Relaxed surfaces of Gd2MgHfO6 (P21/c)

Miller indices refer to the conventional cell with roughly a = 5.5 Å, b = 5.7 Å, c = 9.6 Å, beta = 124.1°. A slab's termination, or an adsorbate's site, needn't be the most stable one. Unless it was free, the lattice is the bulk crystal's, which may come from another functional.

A (111) slab (16 Gd, 8 Hf, 8 Mg and 48 O atoms), relaxed in r2SCAN:
80
Lattice="7.9046 0 0 -0.4382 11.1297 0 0 0 26.1873" pbc="T T F"
O 3.239 3.901 7.754
O 7.58 7.466 7.959
O 3.498 9.077 8.018
O 0.228 1.843 8.056
O 5.721 10.766 8.291
Gd 5.804 8.457 8.667
Gd 1.517 8.413 8.821
O 5.904 4.934 8.874
Hf 3.85 5.348 8.852
Hf 3.838 10.874 8.893
Mg 0.065 0.097 9.024
Gd 2.099 2.504 8.97
Gd 6.366 2.693 8.985
Mg -0.108 5.727 8.956
O 1.979 6.216 9.105
O 1.723 11.02 9.263
O 4.338 1.724 9.494
O 0.469 3.905 9.964
O 4.587 7.108 10.012
O 7.375 9.415 10.013
O 7.313 1.2 10.597
O 3.584 4.456 10.582
O 4.147 10.125 10.684
O 7.579 6.541 10.836
O 1.873 8.347 11.097
Gd 1.826 5.765 11.426
O 2.095 2.051 11.456
Gd 5.618 5.663 11.511
Mg 4.043 2.732 11.62
Hf 0.175 2.79 11.687
O 6.042 3.399 11.708
Mg 3.88 8.318 11.66
Gd 2.076 10.947 11.673
Hf -0.094 8.375 11.76
Gd 5.897 10.92 12.026
O 5.839 8.464 12.361
O 4.541 1.056 12.715
O 3.562 6.566 12.668
O 0.174 10.236 12.683
O 0.769 4.361 12.885
O 3.156 9.603 13.302
O 7.728 1.778 13.472
O 3.751 3.727 13.504
O 0.362 7.398 13.52
O 5.991 5.5 13.826
Gd 5.933 3.044 14.16
Hf 4.019 5.589 14.426
Hf 4.189 0.044 14.499
Gd 1.849 3.016 14.512
Mg 0.045 5.646 14.527
O 5.788 10.564 14.48
Mg 0.321 0.102 14.567
O 2.268 0.783 14.732
Gd 6.211 8.301 14.675
Gd 2.1 8.199 14.759
O 2.052 5.616 15.09
O 4.251 7.423 15.351
O 7.683 3.839 15.503
O 4.956 1.634 15.59
O 0.341 9.508 15.604
O 4.454 4.549 16.174
O 7.243 6.856 16.175
O 3.457 10.059 16.222
O 0.025 1.109 16.694
O 2.203 2.943 16.924
O 1.947 7.747 17.082
Gd 5.902 0.141 17.201
Gd 2.265 0.33 17.216
Mg 4.299 2.737 17.163
Mg 4.034 8.236 17.231
Hf 0.087 3.09 17.294
Hf 0.076 8.615 17.334
O 5.926 9.029 17.314
Gd 2.408 5.551 17.365
Gd 6.026 5.506 17.519
O 6.109 3.198 17.896
O 4.136 0.991 18.132
O 0.428 4.887 18.169
O 4.249 6.498 18.229
O 0.688 10.061 18.433

A (11-3) slab (16 Gd, 8 Hf, 8 Mg and 48 O atoms), relaxed in r2SCAN:
80
Lattice="7.9046 0 0 0.2983 11.2332 0 0 0 26.8925" pbc="T T F"
O 0.625 4.188 7.881
O 7.72 6.711 8.316
O 0.445 0.843 8.38
O 4.015 4.729 8.427
O 6.111 2.649 8.822
Gd 6.183 5.175 8.884
Gd 2.063 5.526 8.904
Hf 0.221 2.76 9.092
O 2.324 7.946 9.193
O 6.252 9.18 9.175
Mg 4.198 2.882 9.336
Hf 8.117 8.298 9.331
Gd 6.455 0.175 9.523
Mg 4.354 8.343 9.458
Gd 2.06 0.259 9.746
O 2.209 2.608 9.862
O 4.317 0.777 10.074
O 5.067 6.755 10.386
O 0.801 10.067 10.398
O 7.608 4.343 10.472
O 7.619 1.5 10.956
O 4.595 3.781 11.079
O 7.971 7.475 11.116
O 3.952 9.43 11.056
O 2.337 5.701 11.265
Hf 4.308 5.592 11.936
Gd 2.199 8.191 11.884
Mg 0.377 5.577 11.974
Gd 6.021 8.268 12.048
Hf 4.501 11.218 12.049
O 2.206 0.6 12.075
Gd 6.497 3.024 12.125
O 6.426 10.55 12.086
Gd 2.559 2.897 12.155
Mg 0.478 11.161 12.193
O 6.281 5.613 12.674
O 4.681 1.733 12.982
O 0.65 3.765 13.045
O 3.958 7.308 13.105
O 1.21 9.575 13.321
O 3.662 4.428 13.571
O 0.914 6.694 13.787
O 4.222 10.238 13.848
O 7.798 1.036 13.913
O 6.495 8.389 14.218
Mg 4.394 2.842 14.7
Gd 2.313 11.105 14.738
O 2.368 2.169 14.818
Hf 0.372 2.785 14.844
O 6.351 3.453 14.809
Gd 6.755 5.734 14.845
Gd 6.279 10.979 14.768
Mg 4.495 8.426 14.919
Gd 2.674 5.812 15.008
Hf 0.564 8.411 14.956
O 2.535 8.304 15.627
O 0.921 4.573 15.837
O 4.806 6.528 15.776
O 0.275 10.221 15.815
O 4.861 1.271 15.938
O 5.167 9.661 16.421
O 4.071 3.938 16.494
O 7.71 7.248 16.506
O 0.258 1.993 16.819
O 2.367 0.162 17.031
Gd 2.515 2.511 17.146
Gd 6.025 2.597 17.369
Mg 0.519 5.662 17.434
Hf 4.659 5.707 17.562
Mg 0.675 11.122 17.557
O 6.525 4.825 17.719
O 2.549 6.06 17.701
Hf 4.355 0.013 17.802
Gd 2.814 8.482 17.988
Gd 6.598 8.832 18.005
O 6.369 0.123 18.071
O 4.13 1.929 18.512
O 0.861 9.278 18.466
O 5.06 7.297 18.571
O 4.251 9.818 19.014

A (010) slab (8 Gd, 4 Hf, 4 Mg and 24 O atoms), relaxed in r2SCAN:
40
Lattice="5.4576 0 0 -0.1013 7.9168 0 0 0 26.2402" pbc="T T F"
O 0.865 0.136 7.971
O 0.761 3.811 7.989
O 3.303 1.985 8.486
Gd 0.075 5.846 8.606
Hf 2.623 0.143 8.937
Mg 2.569 3.853 8.902
Gd -0.007 2.046 8.989
O 2.236 5.947 8.989
O 4.247 7.406 9.916
O 4.327 4.432 9.985
O 1.724 0.534 10.612
O 1.702 3.513 10.672
Gd 2.84 5.892 11.3
O 4.787 1.987 11.364
Mg 5.45 0.031 11.626
Hf -0.025 3.913 11.685
O 0.591 5.926 11.846
Gd 2.645 2.027 12.131
O 3.777 4.42 12.83
O 3.714 7.404 12.816
O 1.099 0.462 13.411
O 1.036 3.445 13.424
Gd 5.323 5.985 14.109
O 3.371 1.968 14.394
Mg 2.671 3.989 14.615
Hf 2.653 7.872 14.555
Gd 0.161 1.933 14.941
O 2.007 5.945 14.877
O 4.402 4.492 15.628
O 4.38 7.472 15.568
O 1.649 0.474 16.255
O 1.569 3.447 16.324
O 5.015 1.989 17.251
Hf 5.301 4.101 17.303
Gd 2.671 6.005 17.252
Mg 5.247 7.811 17.338
Gd 2.854 1.887 17.634
O 0.524 5.943 17.754
O 3.543 4.095 18.269
O 3.44 7.77 18.251

A (110) slab (12 Gd, 6 Hf, 6 Mg and 36 O atoms), relaxed in r2SCAN with the first 23 atoms held:
60
Lattice="7.9046 0 0 3.6982 8.8142 0 0 0 25.8731" pbc="T T F"
Gd 6.289 4.354 11.091
O 6.063 1.573 11.236
Gd 2.193 4.32 11.242
O 8.367 5.789 11.626
O 7.562 8.569 11.554
Hf 4.101 1.804 11.839
Mg 8.054 1.804 11.839
O 4.339 3.852 12.124
O 3.534 6.633 12.053
O 2.14 2.035 12.443
Gd 9.708 8.102 12.437
Gd 5.612 8.068 12.588
O 7.386 3.46 12.988
O 7.729 0.464 13.403
O 6.043 5.99 13.464
Mg 4.066 5.343 13.612
Hf 8.019 5.343 13.612
O 4.611 1.408 13.821
O 2.09 4.696 13.761
O 8.652 7.226 14.236
Gd 2.521 2.618 14.637
Gd 6.33 2.584 14.788
O 5.993 8.652 14.782
O 1.973 2.988 7.809
Gd 6.21 6.291 7.955
O 7.462 1.538 8.15
O 4.513 7.641 8.187
Hf 8.023 3.464 8.379
O 5.817 3.93 8.35
O 7.357 8.287 8.445
Mg 3.756 3.623 8.499
O 8.085 5.473 8.653
Gd 1.836 0.813 8.813
Gd 5.595 0.852 9.067
O 3.327 5.148 9.565
O 3.703 2.115 9.795
Hf 3.809 7.054 9.998
Mg 7.932 7.045 10.092
O 9.816 7.775 10.052
O 5.896 6.4 10.226
O 8.283 3.189 10.317
O 0.844 0.132 10.705
O 3.872 6.83 15.027
Mg 4.24 0.052 15.23
O 4.54 4.031 15.183
Hf 0.257 0.031 15.424
O 6.179 0.514 15.569
O 7.674 4.889 15.638
O 8.526 2.07 15.693
Gd 6.116 6.47 16.071
Gd 9.892 6.362 16.183
O 3.913 1.732 16.633
O 8.124 7.609 16.933
Mg 8.225 3.521 16.972
Hf 4.309 3.74 17.105
O 2.258 4.206 17.055
O 11.214 8.188 17.294
O 6.294 2.837 17.367
O 5.07 5.462 17.619
Gd 5.7 0.602 17.662

A (111) slab (24 Gd, 12 Hf, 12 Mg and 72 O atoms), relaxed in r2SCAN with the first 42 atoms held:
120
Lattice="7.9046 0 0 -0.4382 11.1297 0 0 0 31.8039" pbc="T T F"
O 0.747 4.391 12.881
O 3.18 9.574 13.307
O 7.67 1.749 13.43
O 0.404 7.363 13.442
O 3.794 3.744 13.575
O 5.993 5.568 13.852
Gd 5.94 3.02 14.263
Gd 1.844 2.939 14.395
O 5.788 10.499 14.432
Mg 0.298 0.03 14.498
Hf 4.251 0.03 14.498
Mg 0.079 5.595 14.498
Hf 4.032 5.595 14.498
O 2.275 0.691 14.563
Gd 6.219 8.251 14.601
Gd 2.123 8.17 14.733
O 2.07 5.622 15.143
O 4.269 7.446 15.421
O 7.659 3.827 15.554
O 0.393 9.441 15.565
O 4.883 1.616 15.689
O 7.316 6.799 16.115
O 3.464 10.104 16.238
O 4.541 4.589 16.25
O 0.026 0.969 16.383
O 2.225 2.794 16.661
Gd 2.172 0.245 17.071
Gd 5.981 0.165 17.203
O 2.02 7.724 17.241
Hf 0.263 2.82 17.306
Mg 4.216 2.82 17.306
Hf 0.044 8.385 17.306
Mg 3.997 8.385 17.306
Gd 2.451 5.476 17.409
O 5.973 9.046 17.372
Gd 6.26 5.395 17.541
O 6.206 2.847 17.951
O 0.501 4.671 18.229
O 3.891 1.052 18.362
O 4.529 6.666 18.374
O 0.677 9.971 18.497
O 3.548 4.024 18.923
O 3.243 3.877 7.79
O 7.563 7.47 7.942
O 0.235 1.845 8.032
O 3.482 9.107 8.025
O 5.698 10.8 8.306
Gd 5.786 8.467 8.649
O 5.895 4.929 8.84
Gd 1.511 8.405 8.804
Gd 6.359 2.69 8.934
Hf 3.85 5.342 8.872
Mg -0.124 5.727 8.945
Hf 3.815 10.895 8.924
Mg 0.065 0.107 9.011
Gd 2.085 2.503 9.004
O 1.974 6.217 9.095
O 1.714 11.066 9.299
O 4.339 1.74 9.551
O 0.445 3.902 9.947
O 4.58 7.116 10.011
O 7.369 9.419 9.976
O 7.311 1.23 10.57
O 3.585 4.484 10.62
O 4.132 10.137 10.706
O 7.567 6.54 10.807
O 1.876 8.339 11.073
Gd 1.82 5.798 11.442
O 2.086 2.098 11.549
Mg 4.066 2.758 11.644
Gd 5.607 5.698 11.553
Hf 0.116 2.825 11.68
O 6.03 3.443 11.746
Mg 3.868 8.328 11.665
Hf -0.088 8.375 11.714
Gd 2.08 10.992 11.742
Gd 5.903 10.94 11.986
O 5.844 8.429 12.333
O 0.152 10.228 12.636
O 4.578 1.075 12.738
O 3.543 6.589 12.729
O 0.752 1.826 19.074
O -0.284 7.34 19.066
O 3.704 9.316 19.168
O 5.917 11.116 19.471
Gd 5.858 8.605 19.818
Hf 4.383 0.039 20.09
Mg 0.426 0.087 20.138
O 6.169 4.972 20.057
Hf 4.179 5.59 20.123
Gd 1.777 8.553 20.062
Mg 0.229 5.657 20.16
Gd 6.592 2.717 20.251
O 2.209 6.317 20.254
Gd 2.475 2.617 20.362
O 2.419 0.076 20.731
O 4.632 1.875 20.997
O -0.275 9.408 21.097
O 0.71 3.931 21.184
O 4.888 7.185 21.233
O 7.619 1.299 21.793
O 4.392 10.126 21.828
O 3.85 4.513 21.857
O -0.044 6.675 22.252
O 2.143 8.478 22.505
O 2.321 2.198 22.709
Gd 2.21 5.912 22.8
Mg 4.23 8.308 22.793
Mg 4.419 2.688 22.859
Hf 0.444 3.073 22.932
Gd 5.841 5.725 22.869
Hf 0.041 8.649 22.88
Gd 2.784 0.01 23
O 6.305 3.486 22.964
Gd 5.975 11.077 23.154
O 6.063 8.744 23.498
O 4.06 6.57 23.772
O 0.374 10.438 23.779
O 4.636 0.945 23.862
O 1.051 4.538 24.014

A (11-3) slab (24 Gd, 12 Hf, 12 Mg and 72 O atoms), relaxed in r2SCAN with the first 42 atoms held:
120
Lattice="7.9046 0 0 0.2983 11.2332 0 0 0 32.4573" pbc="T T F"
O 1.185 9.598 13.255
O 3.688 4.406 13.638
O 7.799 1.036 13.826
O 0.901 6.665 13.777
O 4.232 10.291 13.904
O 6.481 8.47 14.177
Gd 6.378 10.976 14.63
Gd 2.282 11.108 14.71
Hf 0.403 2.786 14.837
Mg 4.356 2.786 14.837
O 6.346 3.431 14.813
Hf 0.552 8.403 14.837
Mg 4.505 8.403 14.837
O 2.365 2.141 14.862
Gd 6.727 5.697 14.965
Gd 2.631 5.829 15.045
O 2.528 8.335 15.498
O 0.912 4.536 15.849
O 4.777 6.515 15.771
O 8.108 10.14 15.898
O 5.023 1.166 16.037
O 7.824 7.207 16.42
O 4.03 3.837 16.609
O 5.037 9.466 16.559
O 0.166 1.858 16.686
O 2.415 0.037 16.96
Gd 2.312 2.544 17.412
Gd 6.12 2.676 17.493
O 6.502 4.941 17.645
Mg 0.587 5.587 17.62
Hf 4.54 5.587 17.62
O 2.578 6.232 17.595
Mg 0.737 11.203 17.62
Hf 4.689 11.203 17.62
Gd 2.959 8.498 17.747
Gd 6.768 8.629 17.828
O 6.664 11.136 18.28
O 5.049 7.337 18.631
O 1.009 9.315 18.554
O 4.042 1.708 18.68
O 1.255 3.966 18.82
O 4.056 10.008 19.202
O 0.612 4.216 7.911
O 7.697 6.736 8.286
O 0.449 0.877 8.365
O 4.015 4.729 8.448
O 6.102 2.65 8.804
Gd 6.187 5.188 8.889
Gd 2.074 5.512 8.946
Hf 0.206 2.778 9.114
O 2.331 7.929 9.218
O 6.242 9.174 9.197
Hf 8.117 8.301 9.314
Mg 4.205 2.895 9.359
Gd 6.45 0.194 9.49
Mg 4.358 8.325 9.458
Gd 2.068 0.293 9.718
O 2.204 2.627 9.876
O 4.321 0.788 10.085
O 0.802 10.088 10.344
O 5.061 6.738 10.404
O 7.577 4.352 10.491
O 7.586 1.504 10.934
O 4.592 3.763 11.12
O 7.977 7.467 11.093
O 3.969 9.421 11.063
O 2.348 5.7 11.302
Gd 2.218 8.159 11.836
Mg 0.366 5.561 12.008
Hf 4.332 5.573 12.002
Gd 6.025 8.256 11.994
O 2.21 0.6 12.051
O 6.425 10.549 12.089
Mg 0.491 11.17 12.123
Hf 4.494 11.214 12.051
Gd 2.592 2.898 12.192
Gd 6.491 3.01 12.183
O 6.283 5.62 12.725
O 4.692 1.696 13.044
O 0.668 3.741 13.02
O 3.97 7.336 13.078
O 0.973 1.037 19.379
O 4.275 4.631 19.438
O 0.251 6.677 19.413
O 6.565 2.752 19.732
Gd 6.357 5.363 20.275
Gd 2.351 5.475 20.265
Mg 4.75 8.436 20.334
Mg 4.576 2.812 20.45
O 2.732 7.773 20.406
Hf 0.748 8.392 20.406
O 6.72 9.057 20.368
Gd 6.822 0.116 20.463
Hf 0.611 2.799 20.456
Gd 2.725 0.214 20.621
O 2.595 2.673 21.156
O 0.351 4.609 21.337
O 4.87 0.905 21.365
O 1.272 10.185 21.395
O 5.262 6.869 21.523
O 5.271 4.02 21.967
O 7.787 1.635 22.054
O 4.439 9.517 22.114
O 0.622 7.585 22.372
O 2.739 5.745 22.582
Gd 2.875 8.079 22.739
Mg 0.585 0.048 23
Gd 6.397 8.179 22.968
Hf 4.73 0.071 23.144
Mg 0.738 5.477 23.099
O 2.611 0.443 23.239
Hf 4.737 5.594 23.343
O 6.904 10.431 23.26
Gd 2.869 2.86 23.512
Gd 6.66 3.184 23.568
O 6.745 5.722 23.653
O 0.928 3.644 24.01
O 4.494 7.496 24.092
O 5.15 1.637 24.171
O 4.331 4.157 24.546
